Relaxed point defects in SiC (P63mc)

Each is one defect in a periodic cell, named by the atoms that it adds and removes. Nearby atoms may have rearranged, and its site needn't be the most stable one. Unless it was free, the lattice is the bulk crystal's, which may come from another functional.

B in place of one Si atom (BC78Si77, charge -1), relaxed in r2SCAN:
156
Lattice="10.7639 2.6634 5.0481 6.1508 5.3267 -10.0961 -1.5377 7.9901 10.0961" pbc="T T T"
Si 7.662 6.23 -7.588
C 4.619 6.217 -5.667
C 7.684 6.217 -5.667
C 10.766 6.216 -5.653
Si 4.614 4.444 -5.03
Si 7.688 4.443 -5.032
Si 6.151 7.1 -5.032
Si 9.223 7.1 -5.032
Si 12.309 7.106 -5.027
C 4.615 4.439 -3.129
C 7.691 4.439 -3.13
C 6.154 7.1 -3.129
C 9.229 7.102 -3.13
C 12.304 7.103 -3.129
C 15.378 7.101 -3.127
C 7.689 9.766 -3.128
C 10.767 9.766 -3.128
C 13.841 9.767 -3.127
Si 3.073 3.55 -2.495
Si 6.152 3.551 -2.5
Si 4.614 6.215 -2.502
Si 7.692 6.215 -2.501
Si 10.769 6.215 -2.501
Si 13.845 6.217 -2.503
Si 6.151 8.877 -2.503
Si 9.228 8.879 -2.502
Si 12.31 8.88 -2.504
Si 15.405 8.893 -2.54
C 1.434 0.945 -0.561
C 3.077 3.552 -0.602
C 6.15 3.552 -0.601
C 4.612 6.214 -0.604
C 7.69 6.214 -0.601
C 10.764 6.216 -0.605
C 13.839 6.215 -0.602
C 6.15 8.878 -0.604
C 9.224 8.882 -0.602
C 12.302 8.878 -0.604
C 4.61 11.537 -0.603
C 10.76 11.545 -0.604
C 13.838 11.541 -0.604
C 7.674 11.556 -0.602
Si 3.022 1.774 0.022
Si 4.608 4.435 0.024
Si 7.691 4.437 0.032
Si 10.763 4.439 0.027
Si 3.068 7.092 0.021
Si 6.15 7.101 0.022
Si 9.229 7.101 0.032
Si 12.3 7.101 0.031
Si 4.611 9.768 0.022
Si 7.683 9.775 0.023
Si 10.765 9.768 0.023
Si 13.844 9.762 0.017
Si 9.216 12.434 0.022
Si 12.301 12.429 0.023
Si 6.123 12.472 0.022
C 0 1.775 1.81
C 3.075 1.777 1.921
C 1.54 4.436 1.922
C 4.617 4.437 1.922
C 7.696 4.437 1.928
C 10.763 4.439 1.907
C 3.074 7.1 1.92
C 6.15 7.102 1.919
C 9.231 7.097 1.929
C 12.296 7.096 1.928
C 4.612 9.764 1.921
C 7.689 9.765 1.921
C 10.763 9.766 1.92
C 13.838 9.762 1.919
C 6.149 12.427 1.922
C 9.225 12.43 1.92
C 12.3 12.431 1.921
C 15.378 12.426 1.919
Si 3.074 3.548 2.544
Si 1.536 6.206 2.545
Si 4.613 6.212 2.546
Si 3.074 8.877 2.547
Si 6.15 8.878 2.546
Si 12.297 8.87 2.549
Si 4.612 11.545 2.544
Si 7.683 11.544 2.544
Si 10.762 11.542 2.546
Si 13.838 11.54 2.545
Si 9.221 14.209 2.543
Si 12.305 14.212 2.549
Si 6.159 3.552 2.551
Si 9.251 3.566 2.592
Si 7.69 6.213 2.554
Si 10.763 6.185 2.592
Si 9.228 8.871 2.55
C 0.001 3.543 4.43
C 3.081 3.552 4.444
C 6.172 3.554 4.447
C 1.536 6.213 4.446
C 4.615 6.213 4.444
C 7.687 6.216 4.446
C 3.074 8.877 4.446
C 6.151 8.877 4.444
C 9.233 8.86 4.446
C 12.293 8.859 4.446
C 4.613 11.541 4.445
C 7.69 11.538 4.443
C 10.765 11.542 4.444
C 13.835 11.537 4.444
C 12.313 14.22 4.445
C 9.326 3.609 4.487
C 10.764 6.098 4.487
Si 1.535 4.434 5.065
Si 4.625 4.436 5.069
Si 7.741 4.438 5.07
B 10.764 4.439 5.082
Si 3.076 7.099 5.07
Si 6.156 7.099 5.069
Si 9.253 7.057 5.07
Si 12.275 7.057 5.07
Si 1.533 9.764 5.078
Si 4.613 9.766 5.071
Si 7.694 9.756 5.069
Si 10.764 9.758 5.07
Si 9.227 12.43 5.07
Si 12.305 12.438 5.069
Si 13.863 15.137 5.069
C -0.003 7.109 6.977
C 3.074 7.102 6.967
C 6.151 7.102 6.968
C 9.226 7.1 6.97
C 1.53 9.763 6.975
C 4.611 9.764 6.97
C 7.689 9.764 6.967
C 10.764 9.764 6.968
C 9.228 12.428 6.967
C 12.301 12.428 6.967
Si 1.532 6.22 7.598
Si 4.613 6.216 7.594
Si 7.693 6.212 7.591
Si 10.765 6.182 7.557
Si -0.026 8.893 7.64
Si 3.066 8.879 7.599
Si 6.15 8.877 7.596
Si 9.227 8.87 7.593
Si 7.691 11.539 7.595
Si 10.765 11.539 7.596
C 3.053 8.881 9.494
C 6.145 8.879 9.494
C 9.225 8.877 9.494
C 7.687 11.541 9.491
C 10.763 11.541 9.491
Si 9.23 7.098 10.114
Si 4.6 9.764 10.119
Si 7.687 9.768 10.126
Si 10.762 9.767 10.127
C 4.613 9.766 12.016
C 7.69 9.773 12.023
Si 9.225 8.88 12.649

One interstitial H atom (C32HSi32, charge +1), loosely relaxed in r2SCAN:
65
Lattice="7.6885 2.6634 -5.0481 -1.5377 7.9901 -5.0481 7.6885 2.6634 5.0481" pbc="T T T"
C 4.612 9.784 -8.161
C 7.698 9.79 -8.161
Si 3.076 8.877 -7.535
Si 6.155 8.885 -7.529
C 7.696 6.244 -5.659
C 4.622 6.226 -5.644
C 3.082 8.885 -5.641
C 6.158 8.889 -5.639
C 9.236 8.887 -5.642
C 10.773 11.552 -5.64
Si 7.69 4.479 -5.109
Si 4.617 4.454 -5.022
Si 0.014 7.112 -5.025
Si 3.084 7.111 -5.015
Si 6.154 7.114 -5.022
Si 9.237 7.114 -5.021
Si 4.618 9.768 -5.011
Si 7.698 9.765 -5.009
Si 10.772 9.776 -5.013
Si 12.307 12.439 -5.019
H 7.811 3.318 -3.378
C 7.677 4.403 -3.157
C 1.537 4.45 -3.125
C 4.594 4.457 -3.123
C 10.794 4.462 -3.122
C 3.081 7.115 -3.118
C 6.165 7.09 -3.123
C 9.231 7.095 -3.122
C 12.31 7.118 -3.119
C 4.627 9.767 -3.117
C 7.698 9.771 -3.118
C 10.767 9.769 -3.119
C 13.842 9.783 -3.126
Si 0.001 3.57 -2.507
Si 3.065 3.56 -2.49
Si 1.552 6.219 -2.489
Si 4.611 6.226 -2.488
Si 7.702 6.249 -2.477
Si 10.783 6.231 -2.487
Si 3.1 8.885 -2.487
Si 6.167 8.883 -2.489
Si 9.232 8.885 -2.488
Si 12.309 8.891 -2.492
Si 9.353 3.55 -2.429
Si 6.058 3.551 -2.45
C 1.544 0.903 -0.601
C 3.082 3.561 -0.596
C 6.15 3.561 -0.583
C 9.242 3.561 -0.578
C 4.619 6.225 -0.596
C 7.697 6.211 -0.603
C 10.774 6.224 -0.595
C 13.845 6.227 -0.602
C 6.161 8.888 -0.593
C 9.236 8.884 -0.594
Si 3.085 1.787 0.025
Si 7.693 4.445 0.038
Si 4.611 4.456 0.04
Si 10.783 4.456 0.046
Si 6.152 7.113 0.029
Si 9.239 7.11 0.031
C 7.693 4.45 1.929
C 10.771 4.45 1.933
Si 6.154 3.558 2.548
Si 9.236 3.558 2.548

One interstitial H atom (C78HSi78, charge -1), relaxed in r2SCAN:
157
Lattice="10.7639 2.6634 5.0481 6.1508 5.3267 -10.0961 -1.5377 7.9901 10.0961" pbc="T T T"
Si 7.688 6.332 -7.519
C 4.612 6.214 -5.656
C 10.762 6.215 -5.656
C 7.687 6.198 -5.62
Si 4.614 4.441 -5.027
Si 7.687 4.434 -5.016
Si 6.151 7.103 -5.013
Si 9.223 7.104 -5.014
Si 12.297 7.103 -5.028
C 4.615 4.44 -3.129
C 7.689 4.432 -3.116
C 6.149 7.1 -3.114
C 9.228 7.102 -3.115
C 12.3 7.102 -3.128
C 15.371 7.097 -3.129
C 7.688 9.77 -3.115
C 10.766 9.767 -3.118
C 13.831 9.764 -3.129
Si 3.078 3.552 -2.501
Si 6.15 3.55 -2.495
Si 4.613 6.213 -2.493
Si 7.688 6.213 -2.495
Si 10.764 6.216 -2.498
Si 13.839 6.214 -2.504
Si 6.15 8.88 -2.495
Si 9.226 8.88 -2.496
Si 12.301 8.881 -2.5
Si 15.371 8.876 -2.513
C 1.538 0.89 -0.612
C 3.074 3.552 -0.613
C 6.147 3.552 -0.599
C 4.611 6.213 -0.597
C 7.688 6.214 -0.598
C 10.764 6.215 -0.602
C 13.838 6.215 -0.606
C 6.15 8.88 -0.596
C 9.226 8.879 -0.598
C 12.302 8.878 -0.602
C 4.615 11.547 -0.598
C 7.687 11.546 -0.597
C 10.767 11.541 -0.603
C 13.84 11.541 -0.602
Si 3.086 1.77 0.009
Si 4.603 4.433 0.046
Si 7.685 4.438 0.027
Si 10.764 4.439 0.025
Si 1.537 4.452 0.01
Si 3.074 7.105 0.024
Si 6.149 7.101 0.029
Si 9.226 7.102 0.027
Si 12.303 7.103 0.024
Si 4.614 9.771 0.028
Si 7.689 9.769 0.029
Si 10.765 9.766 0.025
Si 13.844 9.766 0.022
Si 6.151 12.442 0.046
Si 9.229 12.429 0.023
Si 12.305 12.427 0.022
C -0.049 1.747 1.87
C 3.124 1.749 1.871
C 4.584 4.425 1.935
C 7.681 4.44 1.92
C 10.762 4.439 1.918
C 1.539 4.498 1.871
C 3.079 7.115 1.92
C 6.148 7.1 1.925
C 9.225 7.104 1.921
C 12.303 7.104 1.918
C 4.616 9.775 1.924
C 7.687 9.77 1.926
C 10.764 9.765 1.919
C 13.843 9.767 1.919
C 9.231 12.423 1.92
C 12.303 12.427 1.921
C 15.375 12.434 1.932
C 6.15 12.463 1.936
Si 6.128 3.555 2.544
Si 9.218 3.551 2.541
Si 1.538 6.224 2.536
Si 4.604 6.197 2.546
Si 10.764 6.216 2.548
Si 3.079 8.884 2.546
Si 6.149 8.879 2.548
Si 12.303 8.883 2.542
Si 10.763 11.541 2.546
Si 13.841 11.544 2.55
Si 4.626 11.561 2.545
Si 7.675 11.559 2.546
Si 9.232 14.203 2.535
Si 12.304 14.207 2.544
Si 2.975 3.496 2.577
Si 7.687 6.215 2.552
Si 9.225 8.88 2.552
H 1.536 2.665 3.159
C 9.215 3.548 4.428
C 6.148 3.551 4.445
C 1.538 6.218 4.44
C 4.613 6.218 4.447
C 7.69 6.216 4.449
C 10.763 6.216 4.436
C 3.075 8.88 4.444
C 6.151 8.88 4.446
C 9.226 8.877 4.449
C 12.301 8.892 4.428
C 4.611 11.542 4.446
C 7.688 11.541 4.448
C 10.762 11.545 4.443
C 13.839 11.546 4.446
C 12.299 14.205 4.442
C -0.015 3.56 4.477
C 3.088 3.561 4.476
Si 1.537 4.44 5.082
Si 4.615 4.442 5.079
Si 7.685 4.437 5.069
Si 10.753 4.434 5.057
Si 3.075 7.101 5.068
Si 6.15 7.103 5.072
Si 9.234 7.098 5.092
Si 1.538 9.767 5.07
Si 4.613 9.769 5.07
Si 7.69 9.767 5.073
Si 10.764 9.769 5.07
Si 9.223 12.432 5.069
Si 12.3 12.431 5.071
Si 13.837 15.094 5.07
C 0.003 7.102 6.967
C 3.079 7.099 6.966
C 6.158 7.102 6.97
C 9.255 7.087 6.982
C 1.54 9.765 6.965
C 4.616 9.766 6.966
C 7.695 9.762 6.971
C 10.76 9.775 6.967
C 9.224 12.432 6.969
C 12.299 12.429 6.968
Si 1.539 6.218 7.603
Si 4.62 6.215 7.596
Si 7.711 6.217 7.592
Si 10.865 6.157 7.626
Si 0.001 8.878 7.596
Si 3.081 8.875 7.589
Si 6.156 8.877 7.593
Si 9.237 8.858 7.593
Si 7.69 11.537 7.599
Si 10.76 11.542 7.594
C 3.086 8.873 9.475
C 6.155 8.878 9.491
C 9.228 8.88 9.494
C 7.689 11.542 9.495
C 10.763 11.543 9.491
Si 9.223 7.106 10.129
Si 4.615 9.764 10.118
Si 7.693 9.764 10.119
Si 10.766 9.765 10.118
C 4.622 9.764 12.014
C 7.692 9.764 12.015
Si 9.229 8.882 12.65

One interstitial H atom (C24HSi24, net moment 1 μB), relaxed in r2SCAN with the lattice free:
49
Lattice="-3.0784 -5.3319 5.0581 -6.1568 0 -5.0581 3.0784 -5.3319 -5.0581" pbc="T T T"
Si -3.077 -7.091 -7.579
Si -1.551 -4.451 -7.579
Si -4.6 -4.449 -7.579
H -3.076 -5.33 -6.85
C -3.077 -7.115 -5.665
C -4.621 -4.437 -5.665
C -1.53 -4.439 -5.665
Si -6.154 -8.883 -5.06
Si -3.078 -8.894 -5.044
Si -4.621 -6.221 -5.038
Si -1.532 -6.223 -5.038
Si -6.162 -3.547 -5.044
Si -3.075 -3.547 -5.038
C -6.154 -8.863 -3.17
C 1.523 -6.229 -3.17
C -4.597 -0.898 -3.17
C -3.079 -8.888 -3.146
C -4.615 -6.216 -3.144
C -1.539 -6.22 -3.144
C -3.074 -3.554 -3.144
C 0.006 -3.554 -3.146
C -6.156 -3.549 -3.146
Si -1.539 -9.775 -2.523
Si -6.154 -7.102 -2.523
Si -3.078 -7.111 -2.518
Si -0.002 -7.11 -2.523
Si -7.694 -4.439 -2.523
Si -4.617 -4.438 -2.518
Si -1.533 -4.442 -2.518
Si -3.071 -1.779 -2.523
Si 0.005 -1.777 -2.523
C -1.536 -9.774 -0.624
C -6.152 -7.108 -0.625
C -3.075 -7.107 -0.619
C 0.002 -7.105 -0.625
C -7.694 -4.443 -0.624
C -4.616 -4.443 -0.619
C -1.538 -4.441 -0.619
C -3.078 -1.778 -0.625
C 0.002 -1.775 -0.624
Si -3.067 -8.882 0.014
Si -7.692 -6.221 -0.002
Si -4.614 -6.22 0.008
Si -1.536 -6.217 0.008
Si -3.078 -3.554 0.008
Si -1.539 -0.888 -0.002
C -4.613 -6.221 1.908
C -1.536 -6.216 1.908
C -3.079 -3.554 1.908

One interstitial F atom (C32FSi32, charge +1), loosely relaxed in r2SCAN:
65
Lattice="7.6885 2.6634 -5.0481 -1.5377 7.9901 -5.0481 7.6885 2.6634 5.0481" pbc="T T T"
C 4.621 9.808 -8.169
C 7.812 9.622 -8.143
Si 3.089 8.87 -7.532
Si 6.172 8.885 -7.533
Si 8.142 11.265 -7.359
C 7.669 6.271 -5.705
C 4.61 6.218 -5.648
C 3.073 8.875 -5.639
C 6.154 8.901 -5.645
C 9.251 8.857 -5.631
C 10.786 11.539 -5.637
Si 7.58 4.519 -5.151
Si 4.573 4.443 -5.035
Si 0.02 7.093 -4.997
Si 3.079 7.103 -5.013
Si 6.135 7.128 -5.036
Si 9.224 7.089 -5.016
Si 7.706 9.731 -4.976
Si 4.613 9.774 -5.032
Si 10.779 9.761 -5.008
Si 12.313 12.445 -5.018
C 7.238 4.727 -3.285
C 1.533 4.379 -3.135
C 10.824 4.427 -3.108
C 4.477 4.456 -3.137
C 3.082 7.104 -3.114
C 6.117 7.138 -3.135
C 9.227 7.096 -3.119
C 12.281 7.104 -3.13
C 4.635 9.78 -3.139
C 7.699 9.757 -3.093
C 10.771 9.768 -3.118
C 13.816 9.778 -3.132
F 8.192 3.599 -2.954
Si 3.028 3.515 -2.479
Si 5.948 3.591 -2.499
Si 1.611 6.102 -2.48
Si 4.597 6.222 -2.494
Si 10.759 6.205 -2.481
Si 7.659 6.331 -2.467
Si 3.155 8.877 -2.488
Si 6.155 8.901 -2.483
Si 9.246 8.88 -2.483
Si 12.297 8.878 -2.497
C 3.068 3.536 -0.584
C 6.143 3.565 -0.623
C 4.616 6.213 -0.604
C 7.69 6.22 -0.6
C 10.749 6.199 -0.599
C 13.79 6.213 -0.647
C 6.161 8.885 -0.584
C 9.239 8.876 -0.595
C 1.489 0.908 -0.545
C 9.296 3.519 -0.543
Si 3.067 1.765 0.038
Si 4.601 4.446 0.032
Si 7.7 4.433 -0.003
Si 6.139 7.107 0.031
Si 9.23 7.097 0.031
Si 10.802 4.443 0.08
C 7.682 4.435 1.905
C 10.771 4.418 1.96
Si 6.129 3.555 2.521
Si 7.666 6.228 2.514
Si 9.218 3.546 2.57

One interstitial F atom (C32FSi32, atomic moments summing to 0.4 μB), loosely relaxed in r2SCAN:
65
Lattice="7.6885 2.6634 -5.0481 -1.5377 7.9901 -5.0481 7.6885 2.6634 5.0481" pbc="T T T"
C 7.779 9.59 -8.177
C 4.62 9.805 -8.167
Si 3.087 8.876 -7.536
Si 6.17 8.882 -7.543
Si 8.254 11.196 -7.318
C 4.613 6.216 -5.658
C 7.67 6.266 -5.698
C 3.072 8.876 -5.646
C 6.149 8.9 -5.649
C 9.244 8.855 -5.625
C 10.788 11.547 -5.629
Si 7.592 4.51 -5.13
Si 0.01 7.085 -5
Si 3.082 7.102 -5.019
Si 6.135 7.128 -5.036
Si 9.223 7.09 -5.014
Si 7.702 9.743 -4.977
Si 4.609 9.773 -5.025
Si 10.77 9.767 -5.016
Si 12.313 12.445 -5.015
C 7.256 4.723 -3.283
C 1.534 4.395 -3.129
C 4.494 4.451 -3.139
C 10.824 4.459 -3.136
C 3.096 7.095 -3.136
C 6.12 7.141 -3.134
C 9.222 7.101 -3.118
C 12.28 7.107 -3.132
C 4.615 9.773 -3.132
C 7.69 9.758 -3.093
C 10.766 9.771 -3.122
C 13.811 9.771 -3.133
F 8.248 3.583 -2.895
Si 3.029 3.526 -2.487
Si -0.019 3.57 -2.529
Si 5.977 3.588 -2.501
Si 1.598 6.15 -2.475
Si 4.6 6.221 -2.504
Si 10.754 6.202 -2.492
Si 7.661 6.322 -2.468
Si 3.094 8.862 -2.481
Si 6.141 8.904 -2.491
Si 9.238 8.882 -2.488
Si 12.295 8.876 -2.504
C 1.495 0.904 -0.551
C 3.067 3.545 -0.597
C 6.142 3.564 -0.619
C 4.614 6.215 -0.61
C 7.688 6.222 -0.596
C 10.747 6.203 -0.604
C 13.794 6.214 -0.641
C 6.153 8.883 -0.597
C 9.239 8.878 -0.603
C 9.28 3.529 -0.521
Si 3.067 1.777 0.037
Si 4.599 4.447 0.029
Si 7.701 4.433 0.009
Si 6.137 7.108 0.03
Si 9.229 7.102 0.035
Si 12.264 7.106 0.012
Si 10.792 4.44 0.077
C 7.672 4.441 1.918
C 10.769 4.425 1.96
Si 6.124 3.548 2.525
Si 9.214 3.55 2.568

One interstitial F atom (C78FSi78, charge -1), relaxed in r2SCAN:
157
Lattice="10.7639 2.6634 5.0481 6.1508 5.3267 -10.0961 -1.5377 7.9901 10.0961" pbc="T T T"
F 6.151 5.323 -9.407
Si 7.693 6.218 -7.539
C 10.759 6.214 -5.651
C 4.608 6.218 -5.642
C 7.691 6.217 -5.64
Si 4.607 4.439 -5.026
Si 7.691 4.437 -5.024
Si 6.15 7.107 -5.026
Si 9.224 7.104 -5.022
Si 12.304 7.1 -5.028
C 4.614 4.44 -3.128
C 7.69 4.439 -3.125
C 6.151 7.1 -3.128
C 9.224 7.104 -3.125
C 12.286 7.102 -3.127
C 15.308 7.065 -3.078
C 7.69 9.767 -3.125
C 10.759 9.767 -3.128
C 13.83 9.77 -3.134
Si 3.076 3.551 -2.504
Si 6.15 3.551 -2.503
Si 4.613 6.215 -2.502
Si 7.687 6.216 -2.502
Si 10.759 6.217 -2.499
Si 13.808 6.201 -2.476
Si 6.15 8.877 -2.504
Si 9.223 8.88 -2.497
Si 12.299 8.878 -2.504
Si 15.37 8.881 -2.493
C 1.604 0.928 -0.665
C 4.611 11.463 -0.666
C 3.081 3.564 -0.607
C 6.147 3.551 -0.608
C 4.614 6.219 -0.604
C 7.687 6.215 -0.608
C 10.758 6.216 -0.604
C 13.823 6.21 -0.587
C 6.158 8.868 -0.606
C 9.226 8.877 -0.601
C 12.301 8.875 -0.604
C 7.69 11.543 -0.604
C 10.765 11.541 -0.603
C 13.836 11.539 -0.608
Si 3.09 1.784 0.007
Si 1.528 4.432 0.021
Si 4.611 4.445 0.02
Si 7.681 4.442 0.014
Si 10.761 4.441 0.022
Si 3.069 7.1 0.021
Si 6.153 7.103 0.021
Si 9.223 7.102 0.024
Si 12.295 7.1 0.031
Si 4.612 9.75 0.006
Si 7.687 9.774 0.023
Si 10.764 9.764 0.024
Si 13.837 9.765 0.025
Si 6.126 12.443 0.031
Si 9.22 12.426 0.024
Si 12.302 12.428 0.023
C 3.081 1.781 1.915
C 4.609 4.445 1.917
C 7.673 4.447 1.896
C 10.764 4.44 1.911
C 1.539 4.451 1.921
C 3.072 7.104 1.917
C 6.148 7.104 1.918
C 9.225 7.099 1.92
C 12.297 7.102 1.924
C 4.612 9.76 1.914
C 7.696 9.757 1.924
C 10.766 9.763 1.922
C 13.836 9.763 1.922
C 9.24 12.427 1.925
C 12.304 12.428 1.919
C 15.374 12.413 1.902
C -0.002 1.851 1.97
C 6.217 12.391 1.973
Si 3.072 3.554 2.545
Si 6.146 3.554 2.543
Si 9.208 3.561 2.529
Si 1.538 6.218 2.546
Si 4.609 6.219 2.545
Si 7.684 6.216 2.545
Si 3.075 8.88 2.542
Si 6.15 8.882 2.545
Si 9.226 8.873 2.549
Si 10.77 11.542 2.549
Si 13.839 11.54 2.546
Si 9.226 14.206 2.545
Si 10.761 6.21 2.555
Si 12.3 8.875 2.551
Si 4.612 11.537 2.556
Si 7.717 11.526 2.576
Si 12.303 14.207 2.552
C 3.067 3.553 4.445
C 6.131 3.553 4.441
C 9.154 3.591 4.383
C 1.537 6.218 4.442
C 4.608 6.219 4.444
C 7.678 6.229 4.443
C 10.76 6.214 4.444
C 3.075 8.882 4.439
C 6.148 8.884 4.445
C 9.225 8.876 4.447
C 12.298 8.875 4.446
C 10.765 11.541 4.447
C 13.83 11.529 4.443
C 12.296 14.203 4.442
C -0.001 3.567 4.461
C 4.611 11.539 4.455
C 7.701 11.534 4.468
Si 1.534 4.445 5.077
Si 4.604 4.44 5.069
Si 7.669 4.447 5.055
Si 10.761 4.412 5.077
Si 3.072 7.107 5.069
Si 6.146 7.109 5.069
Si 9.23 7.097 5.072
Si 1.538 9.767 5.07
Si 4.611 9.768 5.073
Si 7.691 9.763 5.078
Si 10.763 9.764 5.071
Si 9.23 12.429 5.078
Si 12.302 12.436 5.072
Si 13.859 15.105 5.077
C 0.001 7.099 6.959
C 3.075 7.104 6.966
C 6.148 7.106 6.966
C 9.219 7.113 6.972
C 1.551 9.769 6.95
C 4.616 9.765 6.968
C 7.687 9.766 6.972
C 10.759 9.765 6.968
C 9.226 12.43 6.973
C 12.292 12.421 6.972
Si 1.536 6.217 7.603
Si 4.611 6.216 7.595
Si 7.686 6.214 7.591
Si 10.763 6.247 7.621
Si 0.015 8.885 7.579
Si 3.078 8.879 7.594
Si 6.151 8.879 7.597
Si 9.222 8.88 7.598
Si 7.688 11.541 7.596
Si 10.761 11.537 7.598
C 3.09 8.878 9.491
C 6.153 8.877 9.491
C 9.224 8.877 9.492
C 7.684 11.542 9.491
C 10.762 11.541 9.492
Si 9.223 7.099 10.118
Si 4.617 9.764 10.118
Si 7.687 9.765 10.119
Si 10.763 9.765 10.119
C 4.615 9.767 12.013
C 7.687 9.766 12.007
Si 9.224 8.859 12.627
